Relaxed crystal structures

DyAgIn2 (I4/mmm), relaxed in r2SCAN:
{"group": "I4/mmm", "cell": {"a": 4.673, "c": 16.689}, "sites": [["Dy", "4e", 0, 0, 0.1302], ["Ag", "4d", 0, 0.5, 0.25], ["In", "4c", 0, 0.5, 0], ["In", "4e", 0, 0, 0.3547]]}

LaAuTl2 (I4/mmm), relaxed in r2SCAN:
{"group": "I4/mmm", "cell": {"a": 5.011, "c": 17.01}, "sites": [["La", "4e", 0, 0, 0.1408], ["Au", "4d", 0, 0.5, 0.25], ["Tl", "4c", 0, 0.5, 0], ["Tl", "4e", 0, 0, 0.36]]}

DyAuTl2 (I4/mmm), relaxed in r2SCAN:
{"group": "I4/mmm", "cell": {"a": 4.787, "c": 16.809}, "sites": [["Dy", "4e", 0, 0, 0.1382], ["Au", "4d", 0, 0.5, 0.25], ["Tl", "4c", 0, 0.5, 0], ["Tl", "4e", 0, 0, 0.3575]]}

LaAgTl2 (I4/mmm), relaxed in r2SCAN:
{"group": "I4/mmm", "cell": {"a": 4.904, "c": 17.671}, "sites": [["La", "4e", 0, 0, 0.1327], ["Ag", "4d", 0, 0.5, 0.25], ["Tl", "4c", 0, 0.5, 0], ["Tl", "4e", 0, 0, 0.3517]]}

LaAgIn2 (I4/mmm), relaxed in r2SCAN:
{"group": "I4/mmm", "cell": {"a": 4.873, "c": 17.19}, "sites": [["La", "4e", 0, 0, 0.1333], ["Ag", "4d", 0, 0.5, 0.25], ["In", "4c", 0, 0.5, 0], ["In", "4e", 0, 0, 0.3545]]}

DyAgTl2 (I4/mmm), relaxed in r2SCAN:
{"group": "I4/mmm", "cell": {"a": 4.714, "c": 17.217}, "sites": [["Dy", "4e", 0, 0, 0.1298], ["Ag", "4d", 0, 0.5, 0.25], ["Tl", "4c", 0, 0.5, 0], ["Tl", "4e", 0, 0, 0.3526]]}

LaAuIn2 (I4/mmm), relaxed in r2SCAN:
{"group": "I4/mmm", "cell": {"a": 4.901, "c": 17.029}, "sites": [["La", "4e", 0, 0, 0.1376], ["Au", "4d", 0, 0.5, 0.25], ["In", "4c", 0, 0.5, 0], ["In", "4e", 0, 0, 0.3571]]}
